Relaxed surfaces of In23MnAs8Se23Br (Cm)

Miller indices refer to the conventional cell with roughly a = 14.4 Å, b = 16.6 Å, c = 13.8 Å, beta = 100.0°. A slab's termination, or an adsorbate's site, needn't be the most stable one. Unless it was free, the lattice is the bulk crystal's, which may come from another functional.

A (010) slab (16 As, 2 Br, 46 In, 2 Mn and 46 Se atoms, net moment 10 μB), relaxed in r2SCAN+rVV10 with the first 56 atoms held:
112
Lattice="13.8353 0 0 2.5032 14.2283 0 0 0 28.9907" pbc="T T F"
In 13.828 0.009 11.382
Se 11.388 0.655 11.382
Se 1.593 2.132 11.382
In 7.74 3.599 11.382
Se 5.123 3.79 11.382
Mn 11.641 5.229 11.382
As 9.153 5.77 11.382
In 1.507 7.04 11.382
Br 12.754 7.524 11.382
Se 2.827 9.297 11.382
In 8.944 10.66 11.382
Se 6.342 10.919 11.382
In 12.858 12.582 11.382
As 10.246 12.907 11.382
In 8.169 7.087 13.401
Se 9.742 9.241 13.442
In 6.903 0.028 13.462
Se 4.45 0.64 13.457
Se 8.499 2.144 13.453
In 0.741 3.514 13.451
Se 12.01 3.803 13.455
In 4.735 5.412 13.466
As 2.11 5.732 13.523
Se 5.721 7.731 13.457
In 1.999 10.668 13.484
Se 13.248 10.938 13.452
In 5.958 12.551 13.462
As 3.341 12.889 13.458
In 13.812 0.031 15.51
Se 1.588 2.135 15.535
In 7.717 3.534 15.539
Se 5.111 3.783 15.544
In 11.601 5.431 15.497
As 8.996 5.79 15.526
Se 12.619 7.747 15.468
Se 2.84 9.249 15.528
In 8.968 10.648 15.523
Se 6.362 10.898 15.519
As 10.247 12.904 15.536
Se 11.367 0.633 15.595
In 15.064 7.145 15.552
In 12.853 12.545 15.566
As 3.362 12.846 17.54
Se 4.469 0.617 17.606
Se 8.491 2.127 17.621
In 0.748 3.554 17.579
Se 11.996 3.824 17.611
In 4.707 5.437 17.601
As 2.09 5.775 17.605
In 8.154 7.142 17.601
Se 5.702 7.754 17.605
Se 9.751 9.258 17.609
In 1.992 10.628 17.612
Se 13.262 10.917 17.608
In 5.987 12.527 17.596
In 9.42 14.202 17.661
Se 14.147 14.118 6.205
Se 12.777 7.193 6.396
As 8.918 6.002 6.893
As 10.181 13.101 6.884
Se 1.278 2.281 7.009
Se 2.549 9.409 7.01
Se 5.141 3.751 7.291
Se 6.409 10.864 7.312
In 13.766 0.219 7.498
In 15.001 7.378 7.517
In 12.617 12.671 7.58
In 7.607 3.935 7.655
In 11.33 5.547 7.657
In 8.874 11.038 7.677
In 6.948 0.017 9.2
In 0.8 3.439 9.223
In 4.781 5.4 9.234
As 2.114 5.703 9.234
In 2.089 10.614 9.197
In 6.019 12.534 9.235
Se 4.49 0.631 9.251
Se 8.57 2.145 9.317
In 8.211 7.075 9.257
Se 5.753 7.725 9.276
Se 9.826 9.24 9.337
As 3.368 12.869 9.306
Se 12.023 3.764 9.372
Se 13.287 10.908 9.37
Br 11.531 0.394 19.646
Se 5.11 3.788 19.624
Se 6.396 10.884 19.619
Se 1.658 2.184 19.657
As 9.005 5.75 19.674
Se 12.664 7.75 19.727
Se 2.891 9.264 19.683
Mn 12.923 12.317 19.73
As 10.403 12.853 19.688
In 7.756 3.466 19.776
In 11.653 5.438 19.757
In 1.282 7.115 19.79
In 9.058 10.633 19.771
In 2.785 14.151 19.751
In 14.486 3.952 21.34
In 15.71 11.061 21.325
In 4.441 5.561 21.397
In 5.749 12.636 21.416
In 6.872 0.168 21.456
In 8.079 7.36 21.459
Se 12.024 3.736 21.667
Se 13.286 10.97 21.746
Se 8.132 2.287 21.991
Se 9.405 9.423 21.983
As 2.005 5.99 22.113
As 3.293 13.089 22.106
Se 5.939 7.069 22.738
Se 7.253 14.108 22.779

A (010) slab (16 As, 2 Br, 46 In, 2 Mn and 46 Se atoms, net moment 10 μB), relaxed in r2SCAN+rVV10 with the first 42 atoms held:
112
Lattice="13.8353 0 0 2.5032 14.2283 0 0 0 30.9772" pbc="T T F"
Se 4.469 0.617 13.414
Se 8.491 2.127 13.399
In 0.748 3.554 13.441
Se 11.996 3.824 13.409
In 4.707 5.437 13.419
As 2.09 5.775 13.415
In 8.154 7.142 13.419
Se 5.702 7.754 13.415
Se 9.751 9.258 13.411
In 1.992 10.628 13.408
Se 13.262 10.917 13.412
In 5.987 12.527 13.424
In 9.42 14.202 13.359
As 3.362 12.846 13.48
Se 11.367 0.633 15.425
In 13.812 0.031 15.51
Se 1.588 2.135 15.485
In 7.717 3.534 15.481
Se 5.111 3.783 15.476
In 11.601 5.431 15.523
As 8.996 5.79 15.494
In 15.064 7.145 15.468
Se 2.84 9.249 15.492
In 8.968 10.648 15.497
Se 6.362 10.898 15.501
In 12.853 12.545 15.454
As 10.247 12.904 15.484
Se 12.619 7.747 15.552
As 2.11 5.732 17.497
In 1.999 10.668 17.536
In 6.903 0.028 17.558
Se 4.45 0.64 17.562
Se 8.499 2.144 17.567
In 0.741 3.514 17.569
Se 12.01 3.803 17.565
In 4.735 5.412 17.554
In 8.169 7.087 17.618
Se 5.721 7.731 17.563
Se 9.742 9.241 17.578
Se 13.248 10.938 17.568
In 5.958 12.551 17.558
As 3.341 12.889 17.562
Se 11.421 0.173 6.378
As 10.076 13.096 6.833
Se 1.45 2.305 7.138
Se 6.344 10.844 7.294
In 13.578 0.57 7.551
In 8.809 11.054 7.673
In 12.469 12.849 7.721
Se 5.874 7.233 8.379
As 1.996 6.026 8.864
In 6.89 0.145 9.122
Se 8.409 2.216 9.08
As 3.325 12.964 9.115
In 0.745 3.74 9.175
In 5.992 12.531 9.196
Se 4.396 0.642 9.277
Se 12.028 3.754 9.256
Se 9.727 9.225 9.333
Se 13.145 10.897 9.324
In 4.403 5.553 9.599
In 8.009 7.264 9.631
In 15.66 10.992 9.717
Br 11.518 0.337 11.156
In 7.747 3.409 11.2
In 11.7 5.357 11.197
In 1.273 6.974 11.186
As 10.316 12.971 11.224
Se 1.62 2.27 11.337
Se 2.82 9.25 11.31
In 0.341 0.031 11.368
Se 5.11 3.792 11.378
As 9.029 5.705 11.38
Se 12.682 7.69 11.383
In 8.98 10.776 11.416
Se 6.357 10.924 11.351
Mn 12.754 12.377 11.437
Mn 11.502 5.263 19.54
Se 11.431 0.576 19.594
In 7.728 3.662 19.561
Se 5.106 3.81 19.626
In 1.592 7.145 19.609
Se 2.872 9.384 19.64
Se 6.362 10.906 19.599
As 10.28 12.82 19.597
Se 1.568 2.136 19.667
As 9.064 5.857 19.753
Br 12.77 7.451 19.822
In 8.999 10.523 19.777
In 12.952 12.471 19.78
In 2.525 14.088 19.792
In 6.757 0.15 21.346
In 14.408 3.878 21.26
In 5.655 12.667 21.378
Se 8.475 2.111 21.644
Se 11.894 3.783 21.653
Se 5.647 7.756 21.7
Se 13.28 10.868 21.721
In 4.74 5.417 21.781
In 1.996 10.854 21.802
As 2.073 5.85 21.863
In 8.142 7.259 21.855
Se 9.661 9.33 21.897
As 3.248 13.14 22.114
Se 4.623 0.119 22.598
In 7.558 3.94 23.304
In 11.218 5.734 23.256
In 14.83 7.684 23.426
Se 5.092 3.73 23.683
Se 2.701 9.419 23.84
As 8.825 5.982 24.145
Se 12.673 7.287 24.599

A (10-1) slab (16 As, 2 Br, 46 In, 2 Mn and 46 Se atoms, net moment 10 μB), relaxed in r2SCAN+rVV10 with the first 48 atoms held:
112
Lattice="16.5953 0 0 0 18.1896 0 0 0 24.3745" pbc="T T F"
Se 0 4.059 10.142
Se 4.146 4.105 10.162
Se 8.298 4.11 10.16
Se 12.45 4.105 10.162
Se 2.071 13.188 10.162
Se 6.238 13.196 10.179
Se 10.357 13.196 10.179
Se 14.524 13.188 10.162
In 6.218 8.249 11.077
In 10.377 8.249 11.077
In 2.084 8.286 11.07
In 14.512 8.286 11.07
In 0 17.309 11.072
In 4.183 17.335 11.099
In 12.412 17.335 11.099
Mn 8.298 17.518 11.194
Se 2.07 0.648 11.791
Se 14.526 0.648 11.791
Se 6.225 0.673 11.793
Se 10.37 0.673 11.793
Se 0 9.797 11.777
Se 4.161 9.795 11.791
Se 8.298 9.765 11.793
Se 12.434 9.795 11.791
In 0 5.002 12.581
In 4.17 4.747 12.734
In 12.425 4.747 12.734
In 8.298 4.774 12.735
In 2.08 13.849 12.729
In 14.516 13.849 12.729
In 6.279 13.9 12.752
In 10.317 13.9 12.752
As 8.298 15.545 12.803
As 2.141 6.401 12.924
As 6.223 6.355 12.913
As 10.373 6.355 12.913
As 14.455 6.401 12.924
As 0 15.427 12.913
As 4.154 15.431 12.913
As 12.441 15.431 12.913
Se 8.298 2.748 14.241
Se 4.085 2.753 14.271
Se 12.51 2.753 14.271
Br 0 3.011 14.304
Se 2.075 11.842 14.266
Se 14.52 11.842 14.266
Se 6.224 11.872 14.265
Se 10.372 11.872 14.265
As 0 10.974 7.246
As 2.073 1.869 7.284
As 6.122 1.913 7.295
As 10.473 1.913 7.295
As 14.522 1.869 7.284
As 4.154 10.976 7.266
As 8.298 10.965 7.273
As 12.441 10.976 7.266
In 0 0.373 7.744
In 8.298 0.629 7.661
In 2.076 9.485 7.726
In 6.222 9.474 7.735
In 10.373 9.474 7.735
In 14.52 9.485 7.726
In 4.102 0.332 7.757
In 12.493 0.332 7.757
Se 2.069 7.195 8.797
Se 6.216 7.179 8.792
Se 10.379 7.179 8.792
Se 14.526 7.195 8.797
Se 4.212 16.244 8.808
Se 12.383 16.244 8.808
Se 0 16.262 8.774
Br 8.298 16.48 8.871
In 2.097 2.453 9.841
In 14.498 2.453 9.841
In 0 11.576 9.791
In 4.161 11.587 9.811
In 8.298 11.566 9.821
In 12.434 11.587 9.811
In 6.217 2.479 9.875
In 10.378 2.479 9.875
In 6.221 7.598 15.237
In 10.374 7.598 15.237
In 0 16.68 15.225
In 4.151 16.698 15.216
In 8.298 16.676 15.164
In 12.445 16.698 15.216
In 2.087 7.565 15.308
In 14.508 7.565 15.308
Se 4.16 8.91 15.926
Se 12.435 8.91 15.926
Se 8.298 8.844 16.008
Se 0 8.865 15.964
Se 2.07 17.946 15.99
Se 6.235 17.908 16.021
Se 10.361 17.908 16.021
Se 14.526 17.946 15.99
In 8.298 4.317 16.148
In 4.131 4.334 16.174
In 12.464 4.334 16.174
Mn 0 4.554 16.241
In 2.08 13.413 16.168
In 6.229 13.431 16.176
In 10.366 13.431 16.176
In 14.515 13.413 16.168
Se 2.091 5.495 17.181
Se 6.23 5.468 17.177
Se 10.366 5.468 17.177
Se 14.504 5.495 17.181
Se 0 14.569 17.186
Se 4.143 14.579 17.193
Se 8.298 14.587 17.198
Se 12.453 14.579 17.193

A (111) slab (16 As, 2 Br, 46 In, 2 Mn and 46 Se atoms, net moment 10 μB), relaxed in r2SCAN+rVV10 with the first 66 atoms held:
112
Lattice="11.0013 0 0 -0.0584 18.6298 0 0 0 32.6018" pbc="T T F"
As 7.745 17.031 11.441
In 9.386 5.575 11.934
In 3.775 10.522 12.086
In 9.309 15.063 12.063
Br 6.259 1.983 12.355
As 0.721 6.671 12.35
Se 6.35 11.141 12.425
Se 0.724 16.052 12.468
In 2.281 13.96 12.944
In 2.29 4.73 13.059
Se 10.032 10.347 13.122
Mn 7.87 0.21 13.232
As 4.624 15.056 13.327
Se 10.313 0.895 13.392
Se 4.668 5.82 13.433
Se 3.049 0.129 14.091
In 0.639 8.66 14.083
In 6.219 13.158 14.089
In 6.277 3.894 14.166
As 8.669 4.844 14.35
Se 3.219 9.281 14.385
Se 8.602 14.197 14.457
In 10.145 12.098 14.941
In 10.205 2.861 15.064
Se 6.915 8.496 15.14
In 4.582 17.042 15.051
As 1.489 13.196 15.319
Se 7.128 17.669 15.383
Se 1.571 3.956 15.463
In 3.096 1.841 15.939
In 8.534 6.822 16.101
In 3.09 11.289 16.055
Se 10.798 16.898 16.112
As 5.44 2.927 16.406
Se 0.111 7.437 16.397
Se 5.47 12.318 16.465
In 7.012 10.208 17.002
In 1.402 15.187 17.038
In 7.085 1.008 17.05
Se 3.786 6.639 17.132
As 9.359 11.337 17.317
Se 3.982 15.805 17.357
Se 9.441 2.099 17.462
In 10.938 18.628 17.945
In 5.391 4.956 18.103
In -0.028 9.45 18.066
Se 7.637 14.986 18.137
As 2.336 1.099 18.327
Se 7.967 5.587 18.399
Se 2.364 10.474 18.443
In 3.966 8.4 18.941
In 3.886 17.811 19.01
Se 0.645 4.774 19.098
In 9.273 13.296 19.069
Se 0.86 13.952 19.345
As 6.229 9.601 19.411
Se 6.308 0.237 19.451
In 7.812 16.774 19.903
In 7.793 7.632 20.032
In 2.26 3.091 20.056
Br 4.685 13.182 20.324
As 10.149 17.87 20.32
Se 4.835 3.711 20.394
Se 10.21 8.621 20.438
In 0.765 6.529 20.914
In 0.716 15.929 21.029
Se 8.376 15.93 7.447
Se 1.486 5.625 8.488
In 10.202 14.587 8.457
Se 1.657 14.758 8.54
As 0.232 0.333 8.982
Se 5.18 14.061 9.179
In 9.019 17.658 9.26
Se 5.736 4.586 9.525
In 3.284 4.249 9.566
In 1.544 16.927 9.999
As 4.185 8.817 10.102
In 2.093 7.395 10.228
Se 9.23 3.697 10.261
Se 3.851 17.967 10.347
In 6.827 12.768 10.446
Se 9.417 12.931 10.442
In 5.348 16.007 10.904
In 10.914 1.968 11.003
In 5.617 6.736 10.983
Se 2.135 12.192 11.174
Se 2.484 2.654 11.505
Se 7.931 7.647 11.496
Mn 6.386 11.458 21.1
As 3.167 7.521 21.294
Se 8.773 12.159 21.378
Se 3.096 17.016 21.407
In 10.241 1.425 21.634
Se 8.059 2.594 21.977
In 4.787 5.643 22.157
In 4.893 15.227 22.157
As 7.177 16.379 22.442
Se 1.628 1.996 22.459
Se 7.154 6.74 22.474
In 3.242 9.778 22.524
In 8.959 4.847 22.57
Se 1.051 10.974 22.692
In 8.514 14.221 22.983
Se 5.606 10.329 23.319
In 1.873 13.218 23.428
Se 0.04 15.089 23.412
As 10.947 6.151 23.48
In 1.739 4.356 23.618
Se 4.099 4.627 24.415
In 5.686 12.656 24.505
As 3.844 14.423 24.499
Se 8.037 13.016 25.241

A (100) slab (16 As, 2 Br, 46 In, 2 Mn and 46 Se atoms, net moment 8.3 μB), relaxed in r2SCAN+rVV10 with the first 48 atoms held:
112
Lattice="13.8353 0 0 0 16.5953 0 0 0 27.0964" pbc="T T F"
Se 3.839 0 11.134
Se 10.745 2.07 11.115
Se 10.759 6.225 11.136
Se 3.872 8.298 11.149
Se 10.759 10.37 11.136
Se 10.745 14.526 11.115
Se 3.859 4.136 11.156
Se 3.859 12.459 11.156
In 6.488 8.298 11.34
In 6.441 0 11.393
In 13.332 2.101 11.385
In 6.465 4.141 11.405
In 13.324 6.229 11.425
In 13.324 10.366 11.425
In 6.465 12.454 11.405
In 13.332 14.494 11.385
Se 0.324 0 12.756
Se 7.239 2.059 12.812
Se 0.337 4.146 12.804
Se 7.247 6.227 12.795
Se 0.342 8.298 12.807
Se 7.247 10.369 12.795
Se 0.337 12.45 12.804
Se 7.239 14.536 12.812
Se 3.218 2.074 14.322
Se 10.116 4.085 14.306
Se 3.199 6.223 14.299
Se 10.137 8.298 14.284
Se 3.199 10.373 14.299
Se 10.116 12.51 14.306
Se 3.218 14.521 14.322
Br 10.251 0 14.529
In 12.561 4.17 14.909
In 5.651 6.218 14.911
In 12.577 8.298 14.93
In 5.651 10.377 14.911
In 12.561 12.425 14.909
In 12.839 0 15.013
In 5.666 2.019 14.966
In 5.666 14.576 14.966
As 6.65 0 16.284
As 13.442 2.141 16.321
As 6.493 4.144 16.263
As 13.422 6.223 16.278
As 6.491 8.298 16.26
As 13.422 10.373 16.278
As 6.493 12.452 16.263
As 13.442 14.455 16.321
In 0.395 8.298 6.762
Se 11.295 0 7.129
Se 4.357 2.054 7.168
Se 11.405 4.087 7.199
Se 4.339 6.197 7.232
Se 4.339 10.399 7.232
Se 11.405 12.508 7.199
Se 4.357 14.542 7.168
Br 11.367 8.298 7.364
In 13.613 0 8.03
In 6.669 2.109 8.064
In 6.669 14.487 8.064
In 13.69 4.338 8.197
In 6.622 6.325 8.171
In 6.622 10.27 8.171
In 13.69 12.257 8.197
As 7.762 0 9.063
As 0.838 2.102 9.077
As 7.773 4.186 9.077
As 0.732 6.547 9.085
As 7.955 8.298 9.107
As 0.732 10.048 9.085
As 7.773 12.409 9.077
As 0.838 14.493 9.077
In 10.374 0 9.518
In 10.39 4.203 9.538
In 10.39 12.392 9.538
In 3.427 2.085 9.563
In 3.274 6.221 9.592
In 3.274 10.375 9.592
In 3.427 14.51 9.563
Mn 10.525 8.298 9.675
In 9.101 8.298 16.626
In 2.213 2.085 16.68
In 9.1 4.117 16.661
In 2.186 6.22 16.655
In 2.186 10.375 16.655
In 9.1 12.478 16.661
In 2.213 14.511 16.68
Mn 9.131 0 16.853
Se 2.673 0 18.22
Se 9.546 2.064 18.214
Se 2.66 4.161 18.227
Se 9.556 6.224 18.184
Se 2.651 8.298 18.203
Se 9.556 10.371 18.184
Se 2.66 12.435 18.227
Se 9.546 14.531 18.214
In 5.325 0 18.58
In 5.301 4.158 18.639
In 12.183 6.224 18.636
In 5.288 8.298 18.638
In 12.183 10.372 18.636
In 5.301 12.437 18.639
In 12.146 2.076 18.671
In 12.146 14.519 18.671
Se 12.875 0 19.972
Se 5.919 2.067 19.971
Se 12.86 4.156 19.977
Se 5.932 6.229 19.987
Se 12.832 8.298 19.977
Se 5.932 10.366 19.987
Se 12.86 12.439 19.977
Se 5.919 14.528 19.971

A (021) slab (16 As, 2 Br, 46 In, 2 Mn and 46 Se atoms, net moment 10 μB), relaxed in r2SCAN+rVV10 with the first 56 atoms held:
112
Lattice="14.4468 0 0 4.8262 15.9536 0 0 0 30.4168" pbc="T T F"
In 7.216 4.308 11.988
In 14.476 4.542 12.13
In 8.276 8.552 12.137
In 9.629 12.437 12.09
In 16.853 12.446 12.076
In 15.519 8.581 12.15
Se 5.822 9.044 12.442
Se 3.794 1.14 12.485
Se 10.999 1.127 12.473
Se 13.065 9.062 12.454
As 7.186 13.186 12.531
As 14.409 13.181 12.539
Se 4.848 5.34 12.616
Se 12.024 5.318 12.603
In 6 11.2 13.75
In 3.634 3.343 13.822
In 10.817 3.326 13.85
In 13.275 11.188 13.814
In 7.088 15.447 13.873
In 14.311 15.411 13.931
Se 14.251 0.021 14.16
As 8.397 4.14 14.315
Se 9.817 8.035 14.257
Se 2.603 8.065 14.275
Se 11.854 15.909 14.269
As 15.659 4.129 14.385
Se 10.881 12.214 14.391
Se 18.086 12.225 14.384
In 7.197 2.145 15.503
In 14.421 2.123 15.539
In 9.621 10.261 15.613
In 16.785 10.294 15.633
In 8.276 6.389 15.689
In 15.519 6.414 15.71
Se 5.822 6.885 15.987
Se 13.065 6.905 15.998
Se 8.602 14.917 16.025
Se 15.844 14.934 16.032
As 7.183 11.024 16.078
Se 4.846 3.176 16.16
Se 12.069 3.18 16.154
As 14.402 11.161 16.161
In 3.594 1.196 17.347
In 6 9.036 17.302
In 13.275 9.088 17.262
In 10.858 1.179 17.376
In 7.05 13.269 17.445
Mn 14.504 13.334 17.484
As 8.436 2.04 17.815
Se 2.612 5.89 17.824
Se 9.835 5.903 17.802
Se 4.605 13.798 17.767
Br 12.05 13.931 17.847
As 1.174 1.982 17.857
Se 3.639 10.071 17.921
Se 10.881 10.072 17.909
Se 17.15 12.399 7.43
Se 9.955 12.463 7.472
As 14.207 15.503 8.594
As 6.988 15.654 8.695
In 16.483 14.412 8.845
In 15.547 11.122 8.893
In 8.343 11.164 8.897
In 9.218 14.488 8.856
Se 3.777 3.314 8.986
Se 11.074 3.289 9.03
Se 13.078 11.244 8.99
Se 5.875 11.275 9.008
In 6.062 13.644 10.095
In 13.235 13.582 10.133
In 9.515 1.608 10.233
Mn 2.533 1.644 10.293
In 3.191 5.146 10.515
In 10.36 5.163 10.497
As 8.145 6.408 10.559
As 15.42 6.443 10.554
Se 7.081 2.1 10.789
Se 9.887 10.171 10.795
Se 17.126 10.181 10.783
Br 14.519 2.249 10.876
Se 18.096 14.476 10.928
Se 10.866 14.47 10.96
In 8.169 4.33 18.948
In 15.369 4.298 18.93
In 9.74 8.141 19.239
In 4.831 15.929 19.204
In 7.265 0.245 19.346
In 2.51 8.13 19.251
As 14.466 8.848 19.639
Se 8.561 12.807 19.579
Se 15.817 12.802 19.573
Se 4.748 0.93 19.696
Se 12.005 0.944 19.714
As 7.242 8.856 19.651
In 13.01 6.968 20.62
In 6.838 11.247 20.649
In 14.081 11.262 20.585
Se 13.653 4.536 20.718
In 5.793 6.974 20.651
Se 6.471 4.547 20.756
In 8.218 15.024 21.1
In 15.503 15.008 21.073
Se 3.509 7.514 21.519
Se 10.726 7.506 21.502
As 1.07 0.112 21.6
As 8.345 0.053 21.694
Se 12.106 11.428 22.056
Se 4.981 11.462 22.245
In 11.73 13.946 22.19
In 4.54 13.986 22.227
Se 9.447 14.29 23.208
Se 16.693 14.324 23.224

A (20-1) slab (16 As, 2 Br, 46 In, 2 Mn and 46 Se atoms, net moment 10 μB), relaxed in r2SCAN+rVV10 with the first 44 atoms held:
112
Lattice="16.5953 0 0 -8.2976 14.4554 0 0 0 29.0192" pbc="T T F"
Se -6.225 10.995 11.628
Se -2.07 10.973 11.616
Se 2.07 10.973 11.616
Se 6.225 10.995 11.628
In -2.079 3.833 13.799
In 2.079 3.833 13.799
In 6.214 3.87 13.807
In 10.381 3.87 13.807
In 8.298 7.378 13.907
In 8.298 0.259 13.979
In -4.141 7.39 13.975
In 0 7.363 13.976
In 4.141 7.39 13.975
In -4.17 14.42 14.025
In 4.17 14.42 14.025
In 8.298 14.445 14.036
Se -4.085 11.996 14.704
Se 4.085 11.996 14.704
Se 8.298 12.003 14.674
As 2.075 1.389 14.793
As 6.157 1.428 14.821
As 10.438 1.428 14.821
As 14.52 1.389 14.793
Se -2.059 8.756 14.819
Se 2.059 8.756 14.819
Se 6.227 8.755 14.8
Se 10.369 8.755 14.8
Br 0 12.223 14.831
Se 0 4.97 15.031
Se 4.136 4.999 15.04
Se 8.298 5.006 15.028
Se 12.459 4.999 15.04
In -4.115 12.25 17.221
In 4.115 12.25 17.221
In 8.298 12.235 17.186
In 2.101 1.314 17.387
In 6.229 1.327 17.425
In 10.366 1.327 17.425
In 14.494 1.314 17.387
In 6.218 8.407 17.428
In 10.377 8.407 17.428
Mn 0 12.384 17.377
In -2.019 8.446 17.468
In 2.019 8.446 17.468
In -4.109 12.116 7.691
In 4.109 12.116 7.691
In 0 12.158 7.686
In 8.298 12.508 7.724
As -2.074 13.701 7.811
As 2.074 13.701 7.811
Se -4.213 9.605 7.892
Se 0 9.633 7.855
Se 4.213 9.605 7.892
As -6.098 13.776 7.854
As 6.098 13.776 7.854
Br 8.298 9.87 8.025
In -4.181 9.915 10.41
In 0 9.908 10.363
In 4.181 9.915 10.41
In -2.093 13.371 10.426
In 2.093 13.371 10.426
In -6.204 13.382 10.48
In 6.204 13.382 10.48
Mn 8.298 10.061 10.555
In -2.083 5.974 10.98
In 2.083 5.974 10.98
In 6.29 6.023 11.005
In 10.305 6.023 11.005
Se 2.071 3.529 11.239
Se 14.524 3.529 11.239
As 8.298 7.595 11.244
Se 8.298 0.227 11.328
Se 6.223 3.573 11.25
Se 10.373 3.573 11.25
As -4.16 7.44 11.323
As 0 7.441 11.315
As 4.16 7.44 11.323
Se 0 0.249 11.353
Se 4.167 0.268 11.363
Se 12.428 0.268 11.363
Se -2.068 5.902 17.858
Se 2.068 5.902 17.858
Se 6.226 5.874 17.854
Se 10.369 5.874 17.854
Se 0 2.546 18.207
Se 4.149 2.616 18.2
Se 8.298 2.624 18.201
Se 12.447 2.616 18.2
As -4.142 9.764 18.212
As 4.142 9.764 18.212
As 8.298 9.764 18.212
As 0 9.911 18.167
Se -6.222 13.319 18.382
Se -2.073 13.349 18.402
Se 2.073 13.349 18.402
Se 6.222 13.319 18.382
In -2.071 6.383 20.279
In 2.071 6.383 20.279
In 6.22 6.38 20.271
In 10.376 6.38 20.271
In -4.146 9.8 20.846
In 0 9.8 20.79
In 4.146 9.8 20.846
In 8.298 9.798 20.848
Se 0 7.016 21.677
Se 4.152 7.01 21.674
Se 8.298 7.018 21.666
Se 12.443 7.01 21.674
Se -2.062 10.517 22.085
Se 2.062 10.517 22.085
Se 6.223 10.558 22.081
Se 10.373 10.558 22.081
